Relaxed structures from a DFT study of H2S adsorbed on hydroxylated monoclinic ZrO2(001), with 7.5 bridging OH per nm²

They can include metastable forms and reference structures, such as a clean host or a free molecule. Learned potentials proposed many of the starting structures, and made any amorphous part.

A slab (H18O72SZr32), relaxed in r2SCAN+rVV10 with the first 36 atoms held:
123
Lattice="10.2553 0 0 0 10.4642 0 0 0 29" pbc="T T F"
H 3.344 1.965 5.001
H 8.471 1.965 5.001
H 3.344 7.197 5
H 8.47 7.197 5.002
O 3.894 1.322 5.456
O 9.021 1.323 5.457
O 3.893 6.554 5.456
O 9.021 6.554 5.457
H 0.603 0.282 5.557
H 5.73 0.278 5.562
H 0.602 5.511 5.561
H 5.73 5.51 5.561
O 4.349 3.903 5.783
O 9.478 3.904 5.783
O 4.349 9.136 5.783
O 9.477 9.136 5.783
O 1.222 0.825 6.076
O 6.349 0.824 6.078
O 1.222 6.057 6.077
O 6.349 6.056 6.077
Zr 3.026 5.014 6.702
Zr 8.153 5.014 6.702
Zr 3.026 10.246 6.702
Zr 8.154 10.246 6.702
Zr 5.121 2.435 6.93
Zr 10.249 2.435 6.93
Zr 5.122 7.667 6.93
Zr 10.249 7.667 6.93
O 1.74 3.493 7.247
O 6.868 3.492 7.246
O 1.74 8.725 7.247
O 6.868 8.724 7.247
O 3.649 1.244 8.036
O 8.777 1.244 8.037
O 3.649 6.476 8.036
O 8.777 6.476 8.037
O 4.067 3.925 8.341
O 9.199 3.925 8.338
O 4.068 9.156 8.337
O 9.197 9.157 8.337
O 0.861 1.639 8.844
O 5.987 1.641 8.846
O 0.862 6.87 8.846
O 5.986 6.874 8.846
Zr 2.494 2.802 9.243
Zr 7.625 2.8 9.239
Zr 2.497 8.033 9.24
Zr 7.625 8.03 9.239
Zr 4.757 0.223 9.674
Zr 9.885 0.223 9.674
Zr 4.758 5.456 9.676
Zr 9.891 5.453 9.679
O 1.316 4.284 10.002
O 6.446 4.292 9.982
O 1.309 9.512 9.995
O 6.439 9.514 9.99
O 3.185 1.339 10.628
O 8.315 1.337 10.625
O 3.186 6.57 10.633
O 8.317 6.567 10.629
O 3.661 3.882 10.931
O 8.793 3.877 10.919
O 3.657 9.11 10.919
O 8.784 9.109 10.919
O 0.403 0.929 11.563
O 5.522 0.919 11.565
O 0.403 6.157 11.576
O 5.526 6.154 11.569
Zr 2.103 4.998 11.893
Zr 7.218 4.987 11.871
Zr 2.091 10.226 11.875
Zr 7.216 10.223 11.871
Zr 4.344 2.423 12.312
Zr 9.486 2.427 12.308
Zr 4.342 7.653 12.314
Zr 9.466 7.651 12.311
O 6.03 3.515 12.648
O 0.895 3.549 12.689
O 0.862 8.794 12.69
O 5.998 8.79 12.689
O 2.764 1.3 13.225
O 7.912 1.289 13.214
O 2.767 6.536 13.238
O 7.879 6.524 13.224
O 3.233 3.996 13.536
O 8.35 3.979 13.498
O 3.203 9.217 13.495
O 8.332 9.21 13.501
O 5.087 1.746 14.316
O 10.21 1.771 14.335
O 5.062 7.013 14.324
O 10.171 7.01 14.328
Zr 1.722 2.795 14.621
Zr 6.86 2.756 14.585
Zr 1.697 8.015 14.606
Zr 6.84 8.016 14.61
Zr 3.803 0.216 14.849
Zr 8.942 0.212 14.852
Zr 8.915 5.449 14.856
Zr 3.804 5.483 14.918
O 5.658 4.392 15.317
O 0.499 4.443 15.41
O 0.511 9.667 15.439
O 5.635 9.658 15.434
O 2.482 1.323 15.789
O 7.604 1.299 15.782
H 6.25 4.978 15.821
H 1.12 5.089 15.81
O 2.336 6.513 15.778
O 7.566 6.538 15.794
H 1.135 10.245 15.918
H 6.258 10.243 15.904
O 2.957 3.892 16.124
O 8.077 3.882 16.084
O 2.959 9.11 16.066
O 8.091 9.113 16.078
H 3.522 3.204 16.486
H 8.642 3.231 16.51
H 8.651 8.464 16.511
H 3.53 8.514 16.557
S 4.681 6.436 17.613
H 5.797 5.8 18.009
H 3.846 5.54 18.163

A slab (H18O72SZr32), relaxed in r2SCAN+rVV10 with the first 36 atoms held:
123
Lattice="10.2553 0 0 0 10.4642 0 0 0 29" pbc="T T F"
H 3.344 1.965 5.001
H 8.471 1.965 5.001
H 3.344 7.197 5
H 8.47 7.197 5.002
O 3.894 1.322 5.456
O 9.021 1.323 5.457
O 3.893 6.554 5.456
O 9.021 6.554 5.457
H 0.603 0.282 5.557
H 5.73 0.278 5.562
H 0.602 5.511 5.561
H 5.73 5.51 5.561
O 4.349 3.903 5.783
O 9.478 3.904 5.783
O 4.349 9.136 5.783
O 9.477 9.136 5.783
O 1.222 0.825 6.076
O 6.349 0.824 6.078
O 1.222 6.057 6.077
O 6.349 6.056 6.077
Zr 3.026 5.014 6.702
Zr 8.153 5.014 6.702
Zr 3.026 10.246 6.702
Zr 8.154 10.246 6.702
Zr 5.121 2.435 6.93
Zr 10.249 2.435 6.93
Zr 5.122 7.667 6.93
Zr 10.249 7.667 6.93
O 1.74 3.493 7.247
O 6.868 3.492 7.246
O 1.74 8.725 7.247
O 6.868 8.724 7.247
O 3.649 1.244 8.036
O 8.777 1.244 8.037
O 3.649 6.476 8.036
O 8.777 6.476 8.037
O 4.069 3.924 8.337
O 9.197 3.925 8.337
O 4.068 9.157 8.341
O 9.199 9.157 8.338
O 0.861 1.638 8.847
O 5.985 1.643 8.848
O 0.86 6.872 8.844
O 5.987 6.873 8.847
Zr 2.497 2.8 9.24
Zr 7.625 2.798 9.238
Zr 2.494 8.035 9.243
Zr 7.625 8.033 9.239
Zr 4.758 0.224 9.677
Zr 9.892 0.221 9.679
Zr 4.757 5.455 9.674
Zr 9.885 5.455 9.673
O 1.311 4.281 9.993
O 6.439 4.282 9.99
O 1.317 9.516 10.002
O 6.447 9.525 9.981
O 3.185 1.337 10.633
O 8.317 1.335 10.63
O 3.185 6.571 10.628
O 8.314 6.567 10.625
O 3.657 3.875 10.918
O 8.783 3.877 10.917
O 3.662 9.113 10.931
O 8.793 9.108 10.917
O 0.402 0.923 11.578
O 5.524 0.919 11.574
O 5.52 6.148 11.567
O 0.403 6.16 11.562
Zr 2.093 4.994 11.872
Zr 7.215 4.992 11.869
Zr 2.105 10.231 11.895
Zr 7.217 10.218 11.87
Zr 4.34 2.419 12.316
Zr 9.464 2.419 12.309
Zr 4.345 7.658 12.313
Zr 9.486 7.657 12.307
O 6.035 8.741 12.645
O 0.86 3.562 12.686
O 6 3.552 12.689
O 0.896 8.778 12.688
O 2.768 1.306 13.239
O 7.877 1.292 13.225
O 2.765 6.534 13.225
O 7.912 6.522 13.214
O 3.204 3.987 13.492
O 8.332 3.98 13.497
O 3.233 9.234 13.534
O 8.352 9.213 13.494
O 5.056 1.788 14.342
O 10.165 1.784 14.328
O 5.086 6.98 14.319
O 10.21 7 14.331
Zr 1.691 2.788 14.604
Zr 6.842 2.783 14.603
Zr 1.728 8.019 14.616
Zr 6.86 7.985 14.585
Zr 3.804 5.447 14.849
Zr 8.925 0.21 14.852
Zr 3.795 0.253 14.934
Zr 8.944 5.443 14.85
O 5.665 9.637 15.308
O 0.518 4.441 15.443
O 5.641 4.425 15.433
O 0.502 9.673 15.401
O 2.328 1.289 15.771
O 7.568 1.296 15.795
O 2.464 6.53 15.788
O 7.598 6.522 15.78
H 6.288 10.24 15.754
H 1.122 10.307 15.822
H 1.142 5.043 15.893
H 6.265 5.024 15.886
O 2.985 3.86 16.067
O 8.098 3.87 16.073
O 2.95 9.109 16.101
O 8.082 9.107 16.072
H 3.602 3.196 16.387
H 8.672 3.226 16.495
H 8.63 8.464 16.529
H 3.468 8.462 16.587
H 6.13 1.228 17.407
S 4.854 0.889 17.712
H 4.513 2.145 18.046

A slab (H18O72SZr32), relaxed in r2SCAN+rVV10 with the first 36 atoms held:
123
Lattice="10.2553 0 0 0 10.4642 0 0 0 29" pbc="T T F"
H 3.344 1.965 5.001
H 8.471 1.965 5.001
H 3.344 7.197 5
H 8.47 7.197 5.002
O 3.894 1.322 5.456
O 9.021 1.323 5.457
O 3.893 6.554 5.456
O 9.021 6.554 5.457
H 0.603 0.282 5.557
H 5.73 0.278 5.562
H 0.602 5.511 5.561
H 5.73 5.51 5.561
O 4.349 3.903 5.783
O 9.478 3.904 5.783
O 4.349 9.136 5.783
O 9.477 9.136 5.783
O 1.222 0.825 6.076
O 6.349 0.824 6.078
O 1.222 6.057 6.077
O 6.349 6.056 6.077
Zr 3.026 5.014 6.702
Zr 8.153 5.014 6.702
Zr 3.026 10.246 6.702
Zr 8.154 10.246 6.702
Zr 5.121 2.435 6.93
Zr 10.249 2.435 6.93
Zr 5.122 7.667 6.93
Zr 10.249 7.667 6.93
O 1.74 3.493 7.247
O 6.868 3.492 7.246
O 1.74 8.725 7.247
O 6.868 8.724 7.247
O 3.649 1.244 8.036
O 8.777 1.244 8.037
O 3.649 6.476 8.036
O 8.777 6.476 8.037
O 4.068 3.925 8.341
O 9.199 3.925 8.338
O 4.069 9.156 8.338
O 9.197 9.157 8.337
O 0.861 1.639 8.844
O 5.988 1.641 8.846
O 0.862 6.87 8.846
O 5.986 6.874 8.846
Zr 2.494 2.802 9.243
Zr 7.625 2.8 9.239
Zr 2.497 8.033 9.241
Zr 7.625 8.03 9.239
Zr 4.757 0.224 9.674
Zr 9.885 0.223 9.674
Zr 4.758 5.456 9.676
Zr 9.891 5.454 9.679
O 1.316 4.283 10.002
O 6.446 4.292 9.982
O 1.31 9.512 9.995
O 6.439 9.514 9.991
O 3.185 1.339 10.629
O 8.316 1.337 10.625
O 3.186 6.57 10.633
O 8.318 6.568 10.63
O 3.661 3.882 10.931
O 8.793 3.877 10.919
O 3.657 9.11 10.919
O 8.784 9.109 10.919
O 0.404 0.929 11.563
O 5.523 0.92 11.564
O 0.404 6.157 11.575
O 5.527 6.154 11.569
Zr 2.103 4.998 11.893
Zr 7.218 4.987 11.871
Zr 2.092 10.225 11.875
Zr 7.216 10.224 11.87
Zr 4.345 2.423 12.313
Zr 9.487 2.427 12.308
Zr 4.344 7.653 12.313
Zr 9.466 7.651 12.311
O 6.03 3.516 12.649
O 0.896 3.55 12.69
O 0.862 8.794 12.691
O 5.999 8.791 12.688
O 2.764 1.3 13.225
O 7.913 1.29 13.214
O 2.768 6.536 13.239
O 7.88 6.524 13.224
O 3.234 3.995 13.536
O 8.351 3.979 13.498
O 3.204 9.217 13.496
O 8.333 9.21 13.501
O 5.089 1.744 14.314
O 10.212 1.771 14.336
O 5.064 7.012 14.321
O 10.172 7.01 14.328
Zr 1.723 2.797 14.622
Zr 6.861 2.756 14.584
Zr 1.698 8.015 14.606
Zr 6.841 8.016 14.61
Zr 3.804 0.217 14.849
Zr 8.943 0.213 14.851
Zr 8.917 5.449 14.857
Zr 3.807 5.482 14.916
O 5.659 4.392 15.317
O 0.5 4.444 15.413
O 0.511 9.667 15.438
O 5.634 9.656 15.435
O 2.486 1.327 15.791
O 7.605 1.3 15.782
H 6.249 4.974 15.827
H 1.123 5.089 15.814
O 2.34 6.514 15.779
O 7.568 6.54 15.795
H 1.134 10.24 15.921
H 6.257 10.242 15.904
O 2.959 3.896 16.125
O 8.076 3.882 16.083
O 2.957 9.112 16.065
O 8.091 9.115 16.079
H 3.523 3.208 16.491
H 8.637 3.23 16.511
H 8.652 8.465 16.51
H 3.521 8.517 16.566
S 4.672 6.457 17.605
H 5.787 5.838 18.032
H 3.836 5.569 18.166

A slab (H18O72SZr32), relaxed in r2SCAN+rVV10 with the first 36 atoms held:
123
Lattice="10.2553 0 0 0 10.4642 0 0 0 29" pbc="T T F"
H 3.344 1.965 5.001
H 8.471 1.965 5.001
H 3.344 7.197 5
H 8.47 7.197 5.002
O 3.894 1.322 5.456
O 9.021 1.323 5.457
O 3.893 6.554 5.456
O 9.021 6.554 5.457
H 0.603 0.282 5.557
H 5.73 0.278 5.562
H 0.602 5.511 5.561
H 5.73 5.51 5.561
O 4.349 3.903 5.783
O 9.478 3.904 5.783
O 4.349 9.136 5.783
O 9.477 9.136 5.783
O 1.222 0.825 6.076
O 6.349 0.824 6.078
O 1.222 6.057 6.077
O 6.349 6.056 6.077
Zr 3.026 5.014 6.702
Zr 8.153 5.014 6.702
Zr 3.026 10.246 6.702
Zr 8.154 10.246 6.702
Zr 5.121 2.435 6.93
Zr 10.249 2.435 6.93
Zr 5.122 7.667 6.93
Zr 10.249 7.667 6.93
O 1.74 3.493 7.247
O 6.868 3.492 7.246
O 1.74 8.725 7.247
O 6.868 8.724 7.247
O 3.649 1.244 8.036
O 8.777 1.244 8.037
O 3.649 6.476 8.036
O 8.777 6.476 8.037
O 4.069 3.925 8.337
O 9.195 3.924 8.338
O 4.072 9.157 8.338
O 9.195 9.157 8.341
O 0.859 1.641 8.846
O 5.989 1.638 8.846
O 0.861 6.872 8.845
O 5.988 6.871 8.844
Zr 2.498 2.798 9.239
Zr 7.624 2.8 9.241
Zr 2.498 8.032 9.239
Zr 7.622 8.034 9.243
Zr 4.764 0.221 9.679
Zr 9.886 0.224 9.676
Zr 4.757 5.455 9.674
Zr 9.885 5.455 9.674
O 1.311 4.281 9.991
O 6.437 4.28 9.995
O 1.318 9.523 9.983
O 6.444 9.515 10.002
O 3.19 1.335 10.63
O 8.313 1.337 10.633
O 3.188 6.568 10.625
O 8.313 6.571 10.629
O 3.656 3.877 10.919
O 8.784 3.878 10.919
O 3.665 9.108 10.919
O 8.789 9.113 10.931
O 0.4 0.922 11.569
O 5.531 0.925 11.576
O 0.396 6.152 11.563
O 5.531 6.161 11.563
Zr 2.089 4.991 11.87
Zr 7.219 4.993 11.875
Zr 2.09 10.219 11.871
Zr 7.231 10.23 11.893
Zr 4.338 2.418 12.311
Zr 9.471 2.421 12.314
Zr 4.359 7.659 12.308
Zr 9.472 7.654 12.312
O 0.901 8.748 12.649
O 0.87 3.559 12.689
O 5.989 3.562 12.69
O 6.023 8.782 12.69
O 2.752 1.292 13.225
O 7.895 1.303 13.239
O 2.785 6.521 13.214
O 7.891 6.531 13.225
O 3.205 3.977 13.501
O 8.33 3.984 13.496
O 3.223 9.211 13.498
O 8.361 9.227 13.536
O 5.044 1.777 14.328
O 10.191 1.779 14.323
O 5.084 7.002 14.335
O 10.217 6.975 14.313
Zr 1.713 2.783 14.61
Zr 6.826 2.782 14.607
Zr 1.733 7.987 14.583
Zr 6.85 8.028 14.622
Zr 8.931 5.448 14.849
Zr 3.788 0.217 14.857
Zr 8.933 0.249 14.917
Zr 3.815 5.444 14.851
O 0.529 9.621 15.318
O 0.506 4.423 15.435
O 5.638 4.433 15.439
O 5.626 9.675 15.412
O 2.441 1.309 15.796
O 7.467 1.281 15.779
O 2.478 6.532 15.782
O 7.614 6.558 15.791
H 1.119 10.197 15.835
H 6.248 10.32 15.814
H 1.129 5.008 15.906
H 6.261 5.006 15.923
O 2.963 3.883 16.079
O 8.085 3.878 16.065
O 2.946 9.114 16.084
O 8.083 9.127 16.125
H 3.523 3.232 16.509
H 8.646 8.437 16.49
H 3.508 8.462 16.511
H 8.648 3.285 16.569
S 9.801 1.223 17.601
H 0.672 0.622 18.026
H 8.978 0.334 18.178
